Relaxed crystal structures

LaVP2 (P4/nmm), relaxed in r2SCAN+rVV10:
{"group": "P4/nmm", "origin": 2, "cell": {"a": 4.002, "c": 9.66}, "sites": [["V", "2a", 0.75, 0.25, 0], ["P", "2c", 0.25, 0.25, 0.1402], ["P", "2c", 0.25, 0.25, 0.3719], ["La", "2c", 0.25, 0.25, 0.6963]]}

LaVP2 (Pnma), relaxed in r2SCAN+rVV10:
{"group": "Pnma", "cell": {"a": 6.626, "b": 4.055, "c": 12.01}, "sites": [["La", "4c", 0.1033, 0.25, 0.1394], ["V", "4c", 0.4125, 0.25, 0.8959], ["P", "4c", 0.1485, 0.25, 0.7547], ["P", "4c", 0.7101, 0.25, 0.021]]}

LaVP2 (P4/nmm), relaxed in r2SCAN+rVV10:
{"group": "P4/nmm", "origin": 2, "cell": {"a": 4.444, "c": 8.634}, "sites": [["P", "2a", 0.75, 0.25, 0], ["V", "2c", 0.25, 0.25, 0.1012], ["P", "2c", 0.25, 0.25, 0.3632], ["La", "2c", 0.25, 0.25, 0.6976]]}

LaVP2 (Pbcm), relaxed in r2SCAN+rVV10:
{"group": "Pbcm", "cell": {"a": 44.193, "b": 6.112, "c": 6.205}, "sites": [["V", "4d", -0.0001, 0.0003, 0.25], ["V", "8e", 0.0636, -0.0016, -0.0025], ["V", "4d", 0.1292, -0.0042, 0.25], ["V", "4d", 0.124, 0.4797, 0.25], ["P", "4c", 0.0218, 0.25, 0], ["P", "4d", 0.0847, 0.2436, 0.25], ["P", "4d", 0.042, 0.7514, 0.25], ["P", "4c", 0.1491, 0.25, 0], ["P", "4c", 0.8929, 0.25, 0], ["P", "4d", 0.1946, 0.9783, 0.25], ["La", "4d", 0.1963, 0.5002, 0.25], ["La", "4d", 0.262, 1.0004, 0.25], ["P", "4d", 0.2624, 0.4948, 0.25], ["P", "4d", 0.3298, 0.9978, 0.25], ["La", "4d", 0.3302, 0.4998, 0.25], ["La", "4d", 0.398, 0.0002, 0.25], ["P", "4d", 0.3979, 0.4992, 0.25], ["P", "4d", 0.4659, -0.0005, 0.25], ["La", "4d", 0.466, 0.5001, 0.25]]}

LaVP2 (Cm), relaxed in r2SCAN+rVV10:
{"group": "Cm", "cell": {"a": 6.162, "b": 6.151, "c": 83.562, "beta": 91.06}, "sites": [["V", "4b", 0.25, 0.25, 0], ["P", "4b", 0.0053, 0.2523, 0.0214], ["V", "2a", 0.2567, 0, 0.0328], ["V", "2a", 0.7597, 0, 0.0328], ["P", "4b", 0.2635, 0.25, 0.0542], ["V", "2a", 0.0163, 0, 0.0651], ["V", "2a", 0.5163, 0, 0.0652], ["P", "2a", 0.2716, 0, 0.0865], ["P", "2a", 0.7717, 0, 0.0865], ["V", "4b", 0.0243, 0.25, 0.0974], ["P", "2a", 0.0297, 0, 0.1188], ["P", "2a", 0.5297, 0, 0.1188], ["V", "4b", 0.2824, 0.25, 0.1297], ["P", "4b", 0.0378, 0.25, 0.1511], ["V", "2a", 0.2905, 0, 0.162], ["V", "2a", 0.7905, 0, 0.162], ["P", "4b", 0.2958, 0.25, 0.1834], ["V", "2a", 0.0484, 0, 0.1942], ["V", "2a", 0.5487, 0, 0.1942], ["P", "2a", 0.3039, 0, 0.2156], ["P", "2a", 0.8039, 0, 0.2157], ["V", "4b", 0.0566, 0.25, 0.2264], ["P", "2a", 0.0704, 0, 0.2479], ["P", "2a", 0.5535, 0, 0.2479], ["V", "4b", 0.3147, 0.2595, 0.2587], ["P", "4b", 0.0701, 0.2503, 0.2808], ["V", "2a", 0.8226, 0, 0.2898], ["P", "2a", 0.8293, 0, 0.3168], ["La", "2a", 0.3282, 0, 0.3125], ["La", "2a", 0.8379, 0, 0.3512], ["P", "2a", 0.3375, 0, 0.3496], ["P", "2a", 0.8467, 0, 0.3866], ["La", "2a", 0.3467, 0, 0.3863], ["La", "2a", 0.8557, 0, 0.4225], ["P", "2a", 0.3557, 0, 0.4222], ["P", "2a", 0.8647, 0, 0.4584], ["La", "2a", 0.3647, 0, 0.4584], ["La", "2a", 0.8737, 0, 0.4944], ["P", "2a", 0.3737, 0, 0.4943], ["P", "2a", 0.8827, 0, 0.5303], ["La", "2a", 0.3827, 0, 0.5304], ["La", "2a", 0.8917, 0, 0.5664], ["P", "2a", 0.3917, 0, 0.5663], ["P", "2a", 0.9007, 0, 0.6024], ["La", "2a", 0.4007, 0, 0.6024], ["La", "2a", 0.9097, 0, 0.6383], ["P", "2a", 0.4097, 0, 0.6384], ["P", "2a", 0.9187, 0, 0.6744], ["La", "2a", 0.4187, 0, 0.6743], ["La", "2a", 0.9277, 0, 0.7103], ["P", "2a", 0.4277, 0, 0.7104], ["P", "2a", 0.9367, 0, 0.7464], ["La", "2a", 0.4367, 0, 0.7463], ["La", "2a", 0.9457, 0, 0.7823], ["P", "2a", 0.4457, 0, 0.7824], ["P", "2a", 0.9547, 0, 0.8184], ["La", "2a", 0.4547, 0, 0.8182], ["La", "2a", 0.9636, 0, 0.8542], ["P", "2a", 0.4637, 0, 0.8545], ["P", "2a", 0.9727, 0, 0.8902], ["La", "2a", 0.4727, 0, 0.8903], ["La", "2a", 0.9815, 0, 0.9255], ["P", "2a", 0.4818, 0, 0.9267], ["P", "2a", 0.9899, 0, 0.9595], ["La", "2a", 0.4908, 0, 0.9635], ["P", "2a", 0.9964, 0, 0.9856]]}

LaVP2 (Cmm2), relaxed in r2SCAN+rVV10:
{"group": "Cmm2", "cell": {"a": 6.178, "b": 6.17, "c": 86.809}, "sites": [["P", "4c", 0.25, 0.25, 0], ["V", "2a", 0, 0, 0.011], ["V", "2b", 0, 0.5, 0.0115], ["P", "4e", 0, 0.2498, 0.0319], ["V", "4d", 0.2508, 0, 0.0425], ["P", "2a", 0, 0, 0.063], ["P", "2b", 0, 0.5, 0.063], ["V", "4c", 0.25, 0.25, 0.0735], ["P", "4d", 0.25, 0, 0.094], ["V", "4e", 0, 0.25, 0.1044], ["P", "4c", 0.25, 0.25, 0.125], ["V", "2a", 0, 0, 0.1354], ["V", "2b", 0, 0.5, 0.1354], ["P", "4e", 0, 0.25, 0.156], ["V", "4d", 0.25, 0, 0.1664], ["P", "2a", 0, 0, 0.187], ["P", "2b", 0, 0.5, 0.187], ["V", "4c", 0.25, 0.25, 0.1974], ["P", "4d", 0.2499, 0, 0.2179], ["V", "4e", 0, 0.2501, 0.2283], ["P", "4c", 0.25, 0.25, 0.2489], ["V", "2a", 0, 0, 0.2594], ["V", "2b", 0, 0.5, 0.2592], ["P", "4e", 0, 0.2671, 0.2803], ["V", "4d", 0.2276, 0, 0.2898], ["P", "2a", 0, 0, 0.3148], ["La", "2b", 0, 0.5, 0.3179], ["La", "2a", 0, 0, 0.3511], ["P", "2b", 0, 0.5, 0.3512], ["P", "2a", 0, 0, 0.3853], ["La", "2b", 0, 0.5, 0.3859], ["La", "2a", 0, 0, 0.4203], ["P", "2b", 0, 0.5, 0.4201], ["P", "2a", 0, 0, 0.4546], ["La", "2b", 0, 0.5, 0.4549], ["La", "2a", 0, 0, 0.4895], ["P", "2b", 0, 0.5, 0.4893], ["P", "2a", 0, 0, 0.5239], ["La", "2b", 0, 0.5, 0.5241], ["La", "2a", 0, 0, 0.5587], ["P", "2b", 0, 0.5, 0.5585], ["P", "2a", 0, 0, 0.5931], ["La", "2b", 0, 0.5, 0.5933], ["La", "2a", 0, 0, 0.6279], ["P", "2b", 0, 0.5, 0.6278], ["P", "2a", 0, 0, 0.6624], ["La", "2b", 0, 0.5, 0.6625], ["La", "2a", 0, 0, 0.6971], ["P", "2b", 0, 0.5, 0.697], ["P", "2a", 0, 0, 0.7316], ["La", "2b", 0, 0.5, 0.7317], ["La", "2a", 0, 0, 0.7663], ["P", "2b", 0, 0.5, 0.7662], ["P", "2a", 0, 0, 0.8008], ["La", "2b", 0, 0.5, 0.8009], ["La", "2a", 0, 0, 0.8356], ["P", "2b", 0, 0.5, 0.8354], ["P", "2a", 0, 0, 0.87], ["La", "2b", 0, 0.5, 0.8702], ["La", "2a", 0, 0, 0.9048], ["P", "2b", 0, 0.5, 0.9046], ["P", "2a", 0, 0, 0.939], ["La", "2b", 0, 0.5, 0.9394], ["La", "2a", 0, 0, 0.9737], ["P", "2b", 0, 0.5, 0.9729]]}

LaVP2 (C2/c), relaxed in r2SCAN+rVV10:
{"group": "C2/c", "cell": {"a": 4.361, "b": 173.471, "c": 4.361, "beta": 90.36}, "sites": [["La", "4e", 0, 0.0855, 0.25], ["La", "4e", 0, 0.12, 0.25], ["La", "4e", 0, 0.1547, 0.25], ["La", "4e", 0, 0.1893, 0.25], ["La", "4e", 0, 0.224, 0.25], ["La", "4e", 0, 0.2587, 0.25], ["La", "4e", 0, 0.2933, 0.25], ["La", "4e", 0, 0.328, 0.25], ["La", "4e", 0, 0.3627, 0.25], ["La", "4e", 0, 0.3973, 0.25], ["V", "4e", 0, 0.0047, 0.25], ["V", "4e", 0, 0.0668, 0.25], ["V", "4e", 0, 0.4334, 0.25], ["V", "4e", 0, 0.4953, 0.25], ["V", "4e", 0, 0.5355, 0.25], ["V", "4e", 0, 0.9645, 0.25], ["V", "8f", 0.2492, 0.449, 0.0008], ["V", "8f", 0.25, 0.02, 0.5], ["P", "4e", 0, 0.0408, 0.25], ["P", "4e", 0, 0.1029, 0.25], ["P", "4e", 0, 0.1374, 0.25], ["P", "4e", 0, 0.172, 0.25], ["P", "4e", 0, 0.2067, 0.25], ["P", "4e", 0, 0.2413, 0.25], ["P", "4e", 0, 0.276, 0.25], ["P", "4e", 0, 0.3106, 0.25], ["P", "4e", 0, 0.3453, 0.25], ["P", "4e", 0, 0.3799, 0.25], ["P", "4e", 0, 0.4141, 0.25], ["P", "4e", 0, 0.4592, 0.25], ["P", "4e", 0, 0.5098, 0.25], ["P", "4e", 0, 0.5723, 0.25], ["P", "4e", 0, 0.9277, 0.25], ["P", "4e", 0, 0.9902, 0.25], ["P", "8f", 0.25, 0.0252, 0], ["P", "8f", 0.2497, 0.0564, 0.4997]]}

LaVP2 (Cmm2), relaxed in r2SCAN+rVV10:
{"group": "Cmm2", "cell": {"a": 6.171, "b": 6.171, "c": 86.692}, "sites": [["P", "4c", 0.25, 0.25, 0], ["V", "2a", 0, 0, 0.0099], ["V", "2b", 0, 0.5, 0.0107], ["V", "4c", 0.25, 0.25, 0.0293], ["P", "2a", 0, 0, 0.0393], ["P", "2b", 0, 0.5, 0.0394], ["V", "4d", 0.2496, 0, 0.0598], ["P", "4e", 0, 0.2502, 0.0703], ["V", "2a", 0, 0, 0.091], ["V", "2b", 0, 0.5, 0.091], ["P", "4c", 0.25, 0.25, 0.1014], ["V", "4e", 0, 0.25, 0.1219], ["P", "4d", 0.25, 0, 0.1324], ["V", "4c", 0.25, 0.25, 0.153], ["P", "2a", 0, 0, 0.1634], ["P", "2b", 0, 0.5, 0.1634], ["V", "4d", 0.25, 0, 0.184], ["P", "4e", 0, 0.25, 0.1944], ["V", "2a", 0, 0, 0.215], ["V", "2b", 0, 0.5, 0.215], ["P", "4c", 0.25, 0.25, 0.2256], ["V", "4e", 0, 0.2507, 0.2464], ["P", "4d", 0.2497, 0, 0.257], ["V", "2a", 0, 0, 0.2781], ["V", "2b", 0, 0.5, 0.2775], ["P", "4c", 0.25, 0.25, 0.2891], ["La", "2a", 0, 0, 0.3154], ["P", "2b", 0, 0.5, 0.3163], ["P", "2a", 0, 0, 0.3502], ["La", "2b", 0, 0.5, 0.3498], ["La", "2a", 0, 0, 0.3845], ["P", "2b", 0, 0.5, 0.3846], ["P", "2a", 0, 0, 0.4192], ["La", "2b", 0, 0.5, 0.4191], ["La", "2a", 0, 0, 0.4538], ["P", "2b", 0, 0.5, 0.4539], ["P", "2a", 0, 0, 0.4885], ["La", "2b", 0, 0.5, 0.4885], ["La", "2a", 0, 0, 0.5231], ["P", "2b", 0, 0.5, 0.5232], ["P", "2a", 0, 0, 0.5579], ["La", "2b", 0, 0.5, 0.5578], ["La", "2a", 0, 0, 0.5925], ["P", "2b", 0, 0.5, 0.5925], ["P", "2a", 0, 0, 0.6272], ["La", "2b", 0, 0.5, 0.6272], ["La", "2a", 0, 0, 0.6618], ["P", "2b", 0, 0.5, 0.6619], ["P", "2a", 0, 0, 0.6965], ["La", "2b", 0, 0.5, 0.6965], ["La", "2a", 0, 0, 0.7312], ["P", "2b", 0, 0.5, 0.7312], ["P", "2a", 0, 0, 0.7659], ["La", "2b", 0, 0.5, 0.7658], ["La", "2a", 0, 0, 0.8005], ["P", "2b", 0, 0.5, 0.8005], ["P", "2a", 0, 0, 0.8352], ["La", "2b", 0, 0.5, 0.8351], ["La", "2a", 0, 0, 0.8698], ["P", "2b", 0, 0.5, 0.8699], ["P", "2a", 0, 0, 0.9045], ["La", "2b", 0, 0.5, 0.9044], ["La", "2a", 0, 0, 0.9391], ["P", "2b", 0, 0.5, 0.939], ["P", "2a", 0, 0, 0.9728], ["La", "2b", 0, 0.5, 0.9735]]}

LaVP2 (Pcca), relaxed in r2SCAN+rVV10:
{"group": "Pcca", "cell": {"a": 6.075, "b": 26.59, "c": 6.087}, "sites": [["La", "4c", 0, 0.0566, 0.25], ["La", "4c", 0, 0.2819, 0.25], ["La", "4c", 0, 0.8296, 0.25], ["V", "4c", 0, 0.6214, 0.25], ["V", "8f", 0.1622, 0.4478, 0.0877], ["P", "4c", 0, 0.1696, 0.25], ["P", "4c", 0, 0.5221, 0.25], ["P", "4c", 0, 0.7171, 0.25], ["P", "4c", 0, 0.9431, 0.25], ["P", "8f", 0.1358, 0.3841, 0.3851]]}
